Relaxed structures from a DFT study of these cases:
- an O vacancy with added 2 H near the interface of amorphous Al2O3 on amorphous InGaZnO4
- an O vacancy near the interface of amorphous Al2O3 on amorphous InGaZnO4

They can include metastable forms and reference structures, such as a clean host or a free molecule. Learned potentials proposed many of the starting structures, and made any amorphous part.

A periodic cell (Al52Ga20H2In20O157Zn20, charge +2), relaxed in r2SCAN:
271
Lattice="11 0 0 0 11 0 0 0 25.6374" pbc="T T T"
O 0.774 10.154 0.042
In 2.582 3.833 0.436
O 7.594 9.252 0.358
Zn 3.467 0.545 0.657
O 5.747 7.091 0.671
Zn 6.638 10.76 0.892
In 3.649 7.498 1.043
O 5.817 3.115 1.126
Ga 5.643 5.204 1.051
In 0.217 6.206 1.175
O 1.524 7.82 1.16
O 3.808 5.329 1.289
Zn 10.823 3.023 1.508
O 9.159 6.387 1.536
In 9.207 8.57 1.481
O 0.007 1.113 1.575
O 8.886 3.509 1.642
O 3.458 9.847 1.59
O 3.005 2.172 1.698
Zn 1.544 9.759 1.752
O 0.87 4.449 2.228
O 5.739 0.264 2.463
Ga 5.882 2.086 2.589
Zn 8.343 5.186 2.715
O 8.734 10.492 2.697
O 6.362 5.452 2.885
Ga 10.359 0.276 3.05
O 4.319 7.701 3.07
Ga 2.908 2.032 3.5
O 0.6 9.897 3.467
In 4.342 9.886 3.515
Zn 8.937 2.723 3.624
O 1.052 6.735 3.631
Ga 10.799 8.1 3.575
O 7.229 1.995 3.835
O 4.67 2.682 3.897
Ga 1.32 4.875 3.976
Zn 4.972 4.66 4.058
Zn 2.861 7.153 4.235
In 6.029 7.261 4.219
O 3.047 0.396 4.276
O 9.29 4.484 4.309
O 1.705 3.022 4.434
In 7.512 10.862 4.383
O 10.137 1.413 4.509
O 6.136 9.312 4.462
O 3.193 5.232 4.581
H 8.681 7.068 4.626
Zn 1.706 10.216 5.052
O 7.91 6.94 5.202
O 3.041 8.824 5.153
Ga 5.7 2.374 5.549
O 10.592 8.171 5.461
Zn 0.101 2.853 5.627
O 6.22 4.168 5.591
H 10.114 9.064 5.551
O 0.775 4.934 5.857
O 8.936 10.026 5.864
O 6.6 0.863 6.039
In 8.327 4.793 6.075
O 5.166 6.803 6.112
In 2.726 4.046 6.355
O 4.095 2.326 6.571
Zn 0.282 6.594 6.682
O 0.903 10.698 6.76
In 4.02 8.304 6.932
In 9.883 0.547 6.973
O 9.594 2.685 7.025
In 8.591 8.231 7.008
Zn 2.736 0.911 7.069
O 1.413 2.531 7.167
Zn 5.623 5.382 7.416
O 9.427 6.287 7.372
O 4.142 10.391 7.385
O 1.733 7.655 7.555
In 6.29 10.883 7.837
O 7.404 4.478 7.903
O 6.842 8.819 7.899
O 3.929 4.523 8.004
Ga 0.883 9.27 7.956
O 8.342 0.4 8.437
Ga 4.305 2.739 8.538
O 10.136 8.891 8.486
In 8.003 2.581 8.613
O 5.98 1.925 8.652
In 0.221 3.129 8.789
O 3.239 1.204 9.076
Zn 8.546 5.544 9.093
O 4.113 8.293 9.063
O 10.826 1.052 9.19
O 5.871 6.118 9.31
Ga 3.78 10.19 9.295
O 1.893 9.778 9.427
Zn 2.247 7.452 9.519
O 9.451 3.852 9.674
In 6.205 8.149 9.774
O 5.554 10.439 9.945
Zn 1.527 0.623 9.966
O 1.655 3.913 10.035
Ga 9.993 7.933 10.127
O 8.304 7.111 10.215
In 9.322 0.219 10.426
O 4.492 3.401 10.392
Ga 4.682 5.264 10.398
O 0.467 6.902 10.361
Zn 5.925 1.43 10.597
O 7.875 1.761 10.675
O 3.168 6.356 10.8
Ga 2.835 3.004 11.216
O 9.744 9.377 11.275
O 2.093 1.386 11.605
In 1.184 5.336 11.65
In 9.14 3.021 11.754
O 3.394 9.333 11.807
Zn 7.497 6.372 12.008
Ga 4.187 7.485 12.005
O 5.889 8.449 11.987
O 5.404 5.911 12.06
O 10.086 1.005 12.323
O 5.13 1.243 12.304
O 10.972 3.645 12.315
Zn 5.003 10.331 12.343
O 8.118 4.658 12.465
O 2.794 4.185 12.598
Ga 0.847 1.229 12.926
Ga 9.794 8.967 13.09
O 8.294 7.81 13.232
Ga 2.264 9.12 13.281
O 0.519 8.277 13.392
Zn 4.339 4.845 13.462
O 3.196 7.345 13.508
Ga 5.959 2.011 13.71
O 7.834 2.186 13.734
O 0.518 5.616 13.652
Ga 6.683 8.469 13.816
O 1.474 10.748 13.836
O 5.887 3.816 14.025
Al 0.023 3.988 14.118
Al 7.724 4.102 14.095
O 6.25 10.225 14.066
O 0.67 2.312 14.372
Al 0.622 7 14.643
O 9.512 10.04 14.552
In 9.317 1.149 14.862
O 9.383 3.801 14.89
O 7.436 5.622 15.053
O 3.074 9.252 15.071
O 5.707 7.63 15.231
O 4.109 5.702 15.33
Al 3.61 7.526 15.318
O 5.343 1.47 15.402
O 10.181 7.285 15.599
Al 1.894 10.453 15.588
O 1.95 6.777 15.735
Al 6.188 10.943 15.686
O 3.036 3.379 15.763
Al 5.801 5.729 15.85
O 0.658 4.243 15.99
Al 2.434 5.043 16.044
Al 9.802 9.03 16.026
Al 1.358 2.496 16.08
Al 8.628 6.524 16.057
O 7.833 0.322 16.248
O 2.21 0.987 16.29
O 8.158 8.297 16.316
Al 4.572 2.778 16.403
O 0.437 9.698 16.363
O 10.49 1.892 16.578
Al 9.767 3.593 16.722
O 5.715 4.132 16.792
O 5.519 9.77 16.802
Al 6.501 8.247 16.94
O 8.918 5.174 17.198
O 8.043 2.826 17.259
O 3.95 7.68 17.264
O 6.655 6.416 17.38
Al 7.265 4.353 17.632
O 2.713 10.167 17.709
Al 7.883 1.167 17.807
O 2.492 5.211 17.813
Al 4.174 9.323 17.846
O 4.252 1.937 17.91
O 1.52 2.595 18.041
Al 2.602 1.039 18.135
Al 0.973 9.591 18.078
Al 2.725 6.875 18.297
O 10.297 3.539 18.547
O 1.362 7.939 18.532
Al 10.867 1.804 18.647
O 10.193 9.107 18.584
O 6.463 0.541 18.666
Al 1.171 4.306 18.664
O 6.772 8.525 18.711
O 0.861 0.226 18.828
O 9.298 0.84 18.801
O 0.13 5.732 18.985
Al 7.229 6.821 19.147
O 7.483 4.731 19.349
Al 9.459 5.057 19.304
Al 10.71 7.448 19.295
Al 5.065 1.496 19.442
O 8.956 6.841 19.355
O 4.575 9.35 19.624
Al 9.498 10.32 19.674
Al 6.399 9.974 19.8
O 3.345 0.853 19.889
O 3.507 6.74 19.885
O 1.972 4.225 20.298
O 5.98 6.402 20.338
O 5.936 2.811 20.403
O 0.47 1.94 20.458
O 8.009 10.171 20.526
Al 1.001 0.219 20.722
Al 6.137 4.641 20.746
Al 4.867 7.769 20.699
O 2.065 9.743 20.822
O 5.579 0.337 20.915
Al 3.006 5.478 21.006
O 0.121 7.482 21.016
Al 3.747 10.42 20.967
O 9.706 4.765 21.084
O 10.468 10.408 21.095
O 6.229 8.761 21.449
Al 1.371 3.02 21.453
O 4.431 4.605 21.634
Al 6.52 1.679 21.707
Al 1.691 8.166 21.754
Al 0.139 5.806 21.86
O 3.676 8.277 21.977
O 1.929 6.317 22.095
Al 7.665 9.493 22.114
O 8.216 2.154 22.196
Al 8.749 3.902 22.29
O 7.158 4.734 22.268
O 2.798 2.461 22.387
O 1.076 0.457 22.552
O 0.58 4.042 22.596
O 3.882 10.892 22.803
Al 4.202 3.377 22.891
Al 10.683 10.209 22.862
O 9.137 9.026 22.96
O 5.603 2.278 23.114
O 7.101 10.976 23.105
O 0.836 8.845 23.242
Al 2.536 0.941 23.283
O 10.32 6.092 23.398
O 5.175 6.467 23.61
Al 4.21 7.885 23.596
Al 8.411 1.149 23.709
Al 6.699 5.714 23.677
Al 5.382 10.747 23.739
Al 9.484 7.526 23.881
O 9.213 3.886 24.038
O 9.969 0.439 24.098
Al 10.997 4.286 24.215
O 7.752 7.081 24.169
O 5.459 9.058 24.247
O 4.137 3.454 24.661
O 2.916 8.048 24.741
O 2.214 1.139 24.954
Al 5.673 2.47 25.023
Al 1.155 8.542 25.002
O 7.526 1.913 25.056
O 6.747 4.656 25.14
O 0.226 2.759 25.238
Al 6.618 8.052 25.155
O 5.241 0.673 25.269
O 1.143 5.171 25.255
Al 0.405 0.91 25.372
O 10.384 7.927 25.357
Ga 8.223 3.563 25.579

A periodic cell (Al52Ga20H2In20O157Zn20, charge +2), relaxed in r2SCAN:
271
Lattice="11 0 0 0 11 0 0 0 25.6374" pbc="T T T"
O 0.812 10.15 0.012
O 7.674 9.286 0.066
In 2.631 3.858 0.448
Zn 3.484 0.533 0.664
O 5.87 7.199 0.802
Zn 6.995 0.073 0.93
O 5.779 3.137 1.117
Ga 5.703 5.257 1.085
In 3.684 7.546 1.065
O 3.86 5.388 1.227
O 1.524 7.809 1.164
In 0.274 6.163 1.25
Zn 10.841 3.002 1.52
O 9.183 6.262 1.481
In 9.15 8.399 1.49
O 0.031 1.076 1.572
O 3.37 9.839 1.597
O 3.037 2.19 1.704
O 8.912 3.49 1.679
Zn 1.446 9.736 1.79
O 0.942 4.396 2.238
O 5.717 0.252 2.417
O 8.508 10.615 2.358
Ga 5.698 2.101 2.568
Ga 10.185 0.225 2.932
Zn 8.365 5.263 2.851
O 6.363 5.418 2.88
O 4.252 7.657 3.112
Ga 2.791 2.078 3.499
O 0.403 9.855 3.465
In 4.222 9.86 3.511
Zn 8.832 2.741 3.602
O 0.838 6.712 3.586
Ga 10.552 8.086 3.713
O 7.099 2.063 3.773
O 4.551 2.723 3.907
Zn 4.886 4.715 4.011
Ga 1.22 4.867 4.025
O 2.943 0.416 4.209
Zn 2.705 7.153 4.179
In 7.273 10.897 4.182
In 5.99 7.268 4.299
O 9.988 1.347 4.395
O 9.364 4.423 4.355
O 1.566 3.008 4.463
O 5.954 9.34 4.513
O 3.089 5.237 4.553
Zn 1.602 10.332 5.02
O 7.865 6.883 5.058
O 2.837 8.836 5.093
Ga 5.678 2.457 5.516
O 6.138 4.255 5.536
O 8.69 9.99 5.487
O 10.559 8.097 5.609
Zn 0.048 2.977 5.712
H 10.85 9 5.847
O 0.793 4.97 5.95
O 6.548 0.919 5.957
In 8.23 4.983 5.987
O 4.987 6.829 6.134
In 2.727 4.085 6.412
In 9.628 0.552 6.456
O 4.119 2.395 6.6
In 8.479 8.209 6.629
O 0.559 10.561 6.634
Zn 0.246 6.575 6.849
In 3.807 8.327 6.897
O 9.623 2.62 6.97
Zn 2.782 1.008 7.124
O 1.441 2.495 7.192
O 4.037 10.438 7.304
Zn 5.594 5.438 7.409
O 9.365 6.363 7.39
O 1.633 7.772 7.624
In 6.277 10.865 7.705
O 7.386 4.467 7.824
O 6.913 8.841 7.831
O 3.935 4.551 8.045
Ga 0.759 9.395 8.065
O 8.363 0.42 8.153
In 8.043 2.569 8.523
Ga 4.378 2.776 8.588
O 6.03 1.908 8.652
O 10.039 9.054 8.663
In 0.239 3.03 8.86
O 4.112 8.353 9.011
O 3.295 1.22 9.149
Zn 8.508 5.529 9.052
Ga 3.813 10.248 9.236
O 5.882 6.145 9.289
O 1.915 9.826 9.437
O 10.921 1.067 9.493
O 9.418 3.803 9.62
Zn 2.244 7.589 9.573
In 6.226 8.173 9.701
O 5.622 10.418 9.813
O 1.715 3.892 10.012
In 9.304 10.916 9.997
Zn 1.614 0.586 10.195
O 8.29 7.067 10.242
Ga 9.954 7.897 10.177
O 4.553 3.447 10.403
Ga 4.691 5.309 10.396
O 0.473 6.925 10.363
Zn 6.063 1.291 10.568
O 8.026 1.506 10.586
O 3.194 6.436 10.786
Ga 2.9 3.016 11.218
O 9.75 9.379 11.324
In 1.239 5.357 11.599
In 9.141 2.834 11.738
O 2.184 1.43 11.766
O 3.376 9.382 11.851
Zn 7.522 6.284 11.991
Ga 4.213 7.535 12.007
O 5.885 8.512 11.953
O 5.436 5.956 12.05
O 10.924 3.718 12.16
O 5.203 1.246 12.257
O 8.118 4.54 12.41
Zn 4.981 10.353 12.43
O 2.858 4.266 12.53
O 10.13 1.123 12.792
Ga 0.948 1.298 13.114
Ga 9.799 8.93 13.117
O 8.299 7.748 13.217
Ga 2.273 9.134 13.338
O 0.549 8.26 13.416
Zn 4.354 4.913 13.466
O 3.247 7.359 13.528
Ga 5.935 2.055 13.7
O 0.638 5.58 13.681
O 7.795 2.202 13.783
Ga 6.697 8.447 13.773
Al 10.987 3.992 13.911
O 1.496 10.759 13.942
O 5.876 3.855 14.034
Al 7.755 4.078 14.078
O 6.253 10.202 14.065
O 0.992 2.625 14.359
O 9.488 9.932 14.6
Al 0.673 6.975 14.66
In 9.303 1.06 14.807
O 9.472 3.869 14.853
O 7.471 5.588 15.058
O 3.114 9.25 15.11
O 5.749 7.625 15.228
Al 3.661 7.527 15.336
O 5.326 1.458 15.381
O 4.144 5.71 15.36
O 10.222 7.23 15.605
Al 1.937 10.438 15.677
Al 6.192 10.939 15.67
O 3.069 3.408 15.849
O 1.99 6.782 15.773
Al 5.839 5.692 15.853
Al 1.389 2.533 16.121
Al 2.49 5.063 16.116
Al 8.671 6.475 16.059
Al 9.836 8.966 16.058
O 7.833 0.291 16.24
O 2.23 1.005 16.317
O 10.528 1.878 16.441
Al 4.597 2.764 16.417
O 0.699 4.266 16.422
O 8.206 8.23 16.377
O 0.463 9.659 16.403
Al 9.845 3.578 16.701
O 5.753 4.098 16.799
O 5.551 9.773 16.811
Al 6.524 8.227 16.933
O 8.084 2.788 17.226
O 8.932 5.137 17.218
O 3.992 7.697 17.284
O 6.649 6.398 17.392
Al 7.302 4.299 17.629
O 2.724 10.162 17.712
Al 7.926 1.141 17.786
O 4.286 1.907 17.918
O 2.615 5.228 17.878
Al 4.205 9.338 17.851
O 1.531 2.526 18.126
Al 0.983 9.564 18.114
Al 2.626 1.033 18.155
Al 2.776 6.895 18.319
Al 1.152 4.319 18.491
O 10.273 3.473 18.58
O 1.395 7.929 18.588
O 10.206 9.066 18.608
O 6.507 0.542 18.688
Al 10.902 1.786 18.746
O 6.78 8.515 18.72
O 9.337 0.804 18.791
O 0.867 0.174 18.899
O 0.117 5.718 18.928
Al 7.239 6.806 19.132
Al 9.47 5.022 19.284
Al 10.714 7.41 19.301
Al 5.092 1.483 19.445
O 7.485 4.685 19.352
O 8.957 6.808 19.38
O 4.596 9.36 19.64
Al 9.528 10.293 19.686
Al 6.427 9.973 19.79
O 3.377 0.84 19.9
O 3.543 6.756 19.908
O 1.935 4.245 20.26
O 5.915 2.811 20.427
O 6.011 6.398 20.353
O 0.46 1.887 20.537
O 8.032 10.16 20.535
Al 6.153 4.637 20.727
Al 4.895 7.768 20.695
Al 1.002 0.172 20.781
O 5.609 0.33 20.935
O 2.096 9.725 20.882
Al 3.005 5.464 20.969
O 0.13 7.436 21.026
Al 3.775 10.43 20.983
O 9.729 4.746 21.08
O 10.47 10.351 21.14
Al 1.385 3.035 21.418
O 6.243 8.751 21.479
Al 6.528 1.683 21.71
O 4.445 4.645 21.671
Al 1.698 8.125 21.763
Al 0.172 5.756 21.853
O 3.7 8.229 21.99
O 1.952 6.285 22.099
Al 7.67 9.505 22.118
O 8.226 2.148 22.197
Al 8.771 3.89 22.276
O 7.168 4.714 22.257
O 2.805 2.44 22.356
O 1.073 0.396 22.624
O 0.592 4.003 22.609
O 3.892 10.908 22.819
Al 4.203 3.36 22.865
Al 10.688 10.173 22.907
O 9.105 9.022 23.04
O 5.628 2.281 23.13
O 7.123 10.978 23.14
Al 2.535 0.946 23.3
O 0.803 8.765 23.262
O 10.37 6.042 23.409
Al 4.207 7.943 23.61
Al 8.428 1.175 23.713
Al 6.786 5.66 23.687
O 5.373 6.654 23.84
Al 5.388 10.809 23.777
Al 9.55 7.481 23.874
O 9.186 3.873 24.037
O 9.938 0.389 24.134
Al 10.995 4.266 24.222
O 7.84 7.014 24.183
O 5.42 9.126 24.265
O 4.134 3.492 24.624
O 2.922 8.027 24.755
O 2.227 1.187 24.972
Al 5.651 2.516 25.036
Al 6.495 7.908 24.981
Al 1.161 8.517 25.028
H 8.269 9.552 24.97
O 7.566 1.848 25.144
O 6.761 4.615 25.148
O 0.15 2.728 25.233
O 5.248 0.731 25.295
O 1.145 5.132 25.28
Al 0.419 0.905 25.372
O 10.368 7.934 25.38
Ga 8.258 3.548 25.627

A periodic cell (Al52Ga20H2In20O157Zn20, charge +2), relaxed in r2SCAN:
271
Lattice="11 0 0 0 11 0 0 0 25.6374" pbc="T T T"
O 7.5 9.162 0.335
In 2.689 3.725 0.401
Zn 3.072 0.536 0.543
O 5.81 7.133 0.762
Zn 5.524 10.211 0.778
In 3.679 7.405 1.044
O 5.681 3.043 1.146
Ga 5.704 5.163 1.087
O 1.543 7.807 1.114
O 3.846 5.282 1.238
In 0.407 6.085 1.355
O 9.316 6.15 1.358
O 10.935 1.076 1.502
Zn 10.739 3.02 1.545
O 3.589 9.788 1.454
In 9.193 8.258 1.558
O 2.916 2.084 1.719
O 8.814 3.454 1.694
H 8.349 0.138 1.841
Zn 1.585 9.661 1.812
O 0.962 4.266 2.288
O 5.734 0.056 2.498
Ga 5.829 1.922 2.528
O 8.724 10.522 2.488
Zn 8.395 5.177 2.736
O 6.387 5.378 2.863
Ga 10.414 0.234 3.016
O 4.264 7.622 3.091
O 0.471 9.746 3.395
Ga 2.822 1.974 3.538
O 0.902 6.645 3.539
O 7.305 1.808 3.591
In 4.199 9.773 3.593
Zn 8.897 2.715 3.745
O 4.634 2.525 3.88
Ga 10.555 7.995 3.877
Zn 4.954 4.558 3.981
Ga 1.294 4.776 4.034
O 2.782 0.24 4.073
Zn 2.77 7.052 4.217
In 7.254 10.784 4.242
O 9.387 4.451 4.301
In 6.004 7.176 4.337
O 10.201 1.36 4.424
O 3.171 5.148 4.52
O 1.683 2.943 4.581
O 5.936 9.241 4.608
O 7.872 6.847 5.122
O 2.872 8.739 5.118
Zn 1.51 10.101 5.081
O 6.166 4.104 5.507
O 8.749 10.026 5.474
Ga 5.55 2.37 5.61
O 10.666 8.152 5.684
Zn 0.079 3.032 5.822
O 6.49 0.868 5.925
O 0.846 4.975 5.905
In 8.289 4.934 5.992
O 4.972 6.742 6.153
In 9.728 0.56 6.437
In 2.742 4.072 6.439
O 3.984 2.29 6.625
In 8.659 8.208 6.616
O 9.423 2.66 6.749
Zn 0.288 6.613 6.74
O 0.812 10.786 6.764
In 3.869 8.29 6.933
Zn 2.568 0.959 7.213
O 1.353 2.63 7.342
O 4.084 10.395 7.31
Zn 5.637 5.419 7.447
O 9.439 6.306 7.401
O 1.723 7.734 7.63
In 6.32 10.82 7.693
O 7.389 4.489 7.824
O 7.037 8.825 7.832
O 3.991 4.492 8.043
Ga 0.807 9.342 7.965
O 8.429 0.435 8.116
In 8.062 2.575 8.464
O 6.042 1.895 8.603
Ga 4.365 2.72 8.607
O 10.101 9.061 8.637
Zn 8.539 5.548 9.034
In 0.31 3.106 9.087
O 4.177 8.334 9.054
O 3.283 1.187 9.157
Ga 3.848 10.228 9.219
O 5.919 6.136 9.322
O 1.938 9.79 9.403
O 10.953 1.124 9.613
O 9.415 3.799 9.605
Zn 2.272 7.602 9.59
In 6.294 8.17 9.689
O 5.664 10.423 9.809
In 9.337 10.925 9.965
O 1.84 3.96 10.1
Zn 1.641 0.503 10.242
O 8.337 7.08 10.245
Ga 10.005 7.911 10.162
O 4.598 3.429 10.425
Ga 4.73 5.299 10.423
O 0.515 6.941 10.398
Zn 6.092 1.294 10.545
O 8.042 1.507 10.561
O 3.229 6.436 10.806
Ga 2.973 3.013 11.298
O 9.778 9.397 11.308
In 9.13 2.831 11.739
In 1.314 5.399 11.651
O 2.19 1.44 11.779
O 3.385 9.403 11.85
Zn 7.559 6.302 11.988
Ga 4.24 7.558 12.002
O 5.904 8.533 11.956
O 10.924 3.744 12.129
O 5.467 5.974 12.072
O 5.211 1.269 12.238
O 8.127 4.549 12.416
Zn 5 10.372 12.405
O 2.896 4.263 12.607
O 10.13 1.153 12.816
Ga 0.949 1.319 13.121
Ga 9.81 8.958 13.105
O 8.314 7.773 13.218
Ga 2.284 9.153 13.337
O 0.558 8.279 13.42
Zn 4.393 4.96 13.49
O 3.264 7.381 13.524
Ga 5.937 2.071 13.689
O 0.638 5.593 13.695
O 7.797 2.217 13.78
Ga 6.707 8.472 13.767
Al 10.97 4.008 13.884
O 1.497 10.777 13.94
O 5.887 3.866 14.054
Al 7.755 4.096 14.084
O 6.26 10.228 14.058
O 0.975 2.652 14.364
O 9.489 9.956 14.594
Al 0.669 6.997 14.666
In 9.304 1.084 14.818
O 9.471 3.889 14.855
O 7.47 5.615 15.058
O 3.118 9.277 15.11
O 5.754 7.659 15.229
Al 3.666 7.556 15.335
O 5.319 1.484 15.373
O 4.151 5.744 15.376
O 10.22 7.255 15.61
Al 1.939 10.466 15.674
Al 6.185 10.966 15.659
O 1.994 6.811 15.771
O 3.064 3.441 15.851
Al 5.845 5.727 15.864
Al 1.385 2.572 16.123
Al 2.494 5.096 16.122
Al 8.665 6.508 16.058
Al 9.837 8.993 16.053
O 7.823 0.319 16.241
O 2.216 1.038 16.311
Al 4.597 2.797 16.406
O 0.695 4.302 16.44
O 8.205 8.264 16.377
O 0.461 9.69 16.396
O 10.526 1.913 16.467
Al 9.842 3.616 16.703
O 5.749 4.131 16.81
O 5.545 9.808 16.809
Al 6.521 8.265 16.927
O 8.077 2.818 17.224
O 8.923 5.17 17.219
O 3.99 7.728 17.288
O 6.65 6.436 17.392
Al 7.301 4.326 17.634
O 2.719 10.197 17.703
Al 7.908 1.173 17.784
Al 4.198 9.371 17.846
O 4.276 1.936 17.904
O 2.613 5.264 17.885
Al 2.612 1.069 18.145
O 1.527 2.567 18.128
Al 0.977 9.602 18.107
Al 2.768 6.933 18.321
Al 1.131 4.364 18.476
O 10.261 3.517 18.59
O 1.392 7.971 18.583
O 10.198 9.101 18.594
O 6.493 0.574 18.7
Al 10.887 1.824 18.72
O 6.77 8.556 18.716
O 9.32 0.837 18.785
O 0.86 0.217 18.884
O 0.098 5.771 18.893
Al 7.232 6.849 19.126
Al 9.464 5.077 19.283
Al 10.713 7.453 19.3
Al 5.068 1.508 19.43
O 7.485 4.716 19.357
O 8.947 6.859 19.385
O 4.582 9.389 19.639
Al 9.504 10.321 19.665
Al 6.407 10.002 19.789
O 3.37 0.868 19.889
O 3.516 6.803 19.922
O 1.873 4.311 20.265
O 5.986 6.43 20.322
O 5.912 2.829 20.399
O 0.433 1.928 20.524
O 8.013 10.187 20.526
Al 6.12 4.673 20.702
Al 4.884 7.8 20.691
Al 0.977 0.217 20.764
O 2.067 9.762 20.867
O 5.591 0.334 20.952
Al 2.987 5.491 20.965
O 0.152 7.471 21.023
Al 3.735 10.456 20.98
O 9.715 4.84 21.095
O 10.452 10.383 21.109
Al 1.323 3.099 21.414
O 6.232 8.762 21.493
O 4.43 4.647 21.627
Al 6.552 1.7 21.653
Al 1.716 8.161 21.764
Al 0.182 5.822 21.889
O 3.71 8.301 21.998
O 1.972 6.323 22.118
Al 7.678 9.495 22.102
O 8.24 2.162 22.183
Al 8.722 3.929 22.22
O 7.098 4.71 22.234
O 2.773 2.504 22.306
O 1.015 0.442 22.615
O 0.531 4.035 22.637
Al 4.226 3.342 22.812
O 3.781 10.954 22.82
Al 10.667 10.164 22.865
O 9.132 9.002 22.959
O 5.573 2.14 23.073
O 7.133 10.948 23.135
Al 2.45 1.058 23.282
O 0.84 8.829 23.261
O 10.52 6.186 23.503
Al 4.249 7.986 23.608
Al 8.399 1.145 23.697
Al 6.875 5.629 23.732
Al 5.35 10.948 23.654
O 5.48 6.737 23.784
O 9.045 4.217 23.942
Al 9.58 7.568 23.941
O 9.907 0.328 24.148
Al 10.883 4.383 24.221
O 7.903 7.016 24.241
O 5.416 9.231 24.364
O 4.211 3.513 24.564
O 2.948 7.982 24.734
O 1.994 1.607 24.89
O 7.518 1.959 24.991
Al 5.694 2.505 25.047
Al 6.51 7.87 24.978
Al 1.216 8.594 25.013
O 5.036 0.755 25.231
O 10.587 2.764 25.205
O 6.752 4.589 25.196
Al 0.258 0.993 25.322
O 1.132 4.968 25.352
O 10.366 8.222 25.393
H 8.008 9.743 25.382
Ga 8.397 3.509 25.553
O 1.172 10.314 25.63
